Relaxed structures: Im-3m W(100) on Fm-3m HfN(100)

5 cells of W(100) on 5 of HfN(100), with [021] along [01-3]; the film is strained by +1.1% and +1.1% in the plane and −0.7% along its normal. The learned potential PET-MAD placed the film on the substrate, for up to three pairs of terminations. DFT then relaxed up to 6 Å on each side of the interface, with the rest of the substrate held and the rest of the film rigid, and the same atoms of each slab alone.

The interface (Hf30N30W40), relaxed in r2SCAN+rVV10:
100
Lattice="3.192 6.3839 0 -6.3839 3.192 0 0 0 38.4" pbc="T T F"
N -6.377 3.192 6.915
N -3.185 3.192 6.915
N 0.007 3.192 6.915
N -3.185 6.384 6.915
N 0.007 6.384 6.915
Hf -1.591 1.596 7.116
Hf -4.783 4.788 7.116
Hf -1.591 4.788 7.116
Hf 1.601 4.788 7.116
Hf -1.591 7.98 7.116
N -1.592 1.595 9.254
Hf -6.382 3.191 9.276
Hf -3.19 3.191 9.276
Hf 0.002 3.191 9.276
N -4.784 4.787 9.254
N -1.592 4.787 9.254
N 1.6 4.787 9.254
Hf -3.19 6.383 9.276
Hf 0.002 6.383 9.276
N -1.592 7.979 9.254
N 0 0 11.528
Hf -1.596 1.596 11.528
N -3.192 3.192 11.528
N 0 3.192 11.528
Hf -4.788 4.788 11.528
Hf -1.596 4.788 11.528
Hf 1.596 4.788 11.528
N -3.192 6.384 11.528
N 0 6.384 11.528
Hf -1.596 7.98 11.528
N -4.789 4.788 13.741
N -1.601 1.596 13.783
Hf -3.189 3.192 13.806
Hf -0.003 3.192 13.806
N -1.591 4.787 13.783
N 1.596 4.793 13.783
Hf -3.192 6.387 13.806
Hf -0.001 6.384 13.82
N -1.597 7.975 13.783
Hf -3.192 9.572 13.806
Hf -1.579 1.599 16.073
N -3.187 3.181 16.102
N -0.005 3.202 16.101
Hf -4.787 4.787 16.055
Hf -1.616 4.786 16.072
Hf 1.598 4.769 16.072
N -3.182 6.389 16.102
N 0 6.383 16.119
N 3.182 6.379 16.1
Hf -1.599 7.998 16.073
N -4.788 4.79 18.088
N -1.564 1.611 18.325
N -1.629 4.77 18.322
N 1.611 4.756 18.324
N -1.614 8.012 18.323
Hf -3.2 3.16 18.433
Hf 0.008 3.219 18.426
Hf -3.163 6.378 18.433
Hf 0 6.379 18.362
Hf 3.162 6.393 18.426
W -0.761 1.787 20.657
W 1.77 3.961 20.655
W -2.444 4.611 20.659
W -1.79 8.838 20.662
W -0.015 6.41 21.033
W -4.799 4.803 22.112
W -2.879 2.302 22.216
W -0.331 4.116 22.214
W 2.272 6.075 22.215
W -2.298 6.719 22.215
W -0.634 1.922 23.798
W -5.11 2.584 23.799
W 1.896 3.83 23.8
W -2.579 4.492 23.8
W -0.011 6.4 23.842
W -4.799 4.802 25.336
W -2.881 2.253 25.355
W -0.332 4.16 25.355
W 2.227 6.077 25.355
W -2.249 6.72 25.355
W -0.649 1.93 26.944
W -5.118 2.569 26.944
W 1.905 3.845 26.944
W -2.564 4.484 26.944
W -0.011 6.399 26.944
W -2.883 2.25 28.471
W -0.329 4.165 28.471
W -4.798 4.803 28.471
W 2.224 6.08 28.471
W -2.245 6.718 28.471
W -0.646 1.931 30.117
W -5.115 2.569 30.117
W 1.907 3.846 30.117
W -2.562 4.484 30.117
W -0.008 6.4 30.117
W -2.876 2.248 31.485
W -0.323 4.163 31.485
W -4.792 4.802 31.485
W 2.231 6.079 31.485
W -2.238 6.717 31.485

The strained slab of Im-3m W(100) alone (W40), relaxed in r2SCAN+rVV10:
40
Lattice="3.192 6.3839 0 -6.3839 3.192 0 0 0 24" pbc="T T F"
W -0.645 1.93 6.655
W -5.114 2.568 6.655
W 1.908 3.845 6.655
W -2.561 4.483 6.655
W -0.007 6.399 6.655
W -2.882 2.25 8.017
W -0.328 4.165 8.017
W -4.797 4.804 8.017
W 2.225 6.081 8.017
W -2.243 6.719 8.017
W -0.648 1.931 9.665
W -5.117 2.569 9.665
W 1.906 3.846 9.665
W -2.563 4.485 9.665
W -0.009 6.4 9.665
W -2.882 2.25 11.191
W -0.329 4.165 11.191
W -4.797 4.804 11.191
W 2.225 6.08 11.191
W -2.244 6.719 11.191
W -0.648 1.931 12.796
W -5.117 2.57 12.796
W 1.905 3.846 12.796
W -2.563 4.485 12.796
W -0.01 6.4 12.796
W -2.882 2.251 14.323
W -0.329 4.166 14.323
W -4.797 4.804 14.323
W 2.225 6.081 14.323
W -2.244 6.719 14.323
W -0.646 1.932 15.97
W -5.114 2.57 15.97
W 1.908 3.847 15.97
W -2.561 4.485 15.97
W -0.007 6.401 15.97
W -2.876 2.249 17.338
W -0.322 4.164 17.338
W -4.791 4.803 17.338
W 2.232 6.08 17.338
W -2.237 6.718 17.338
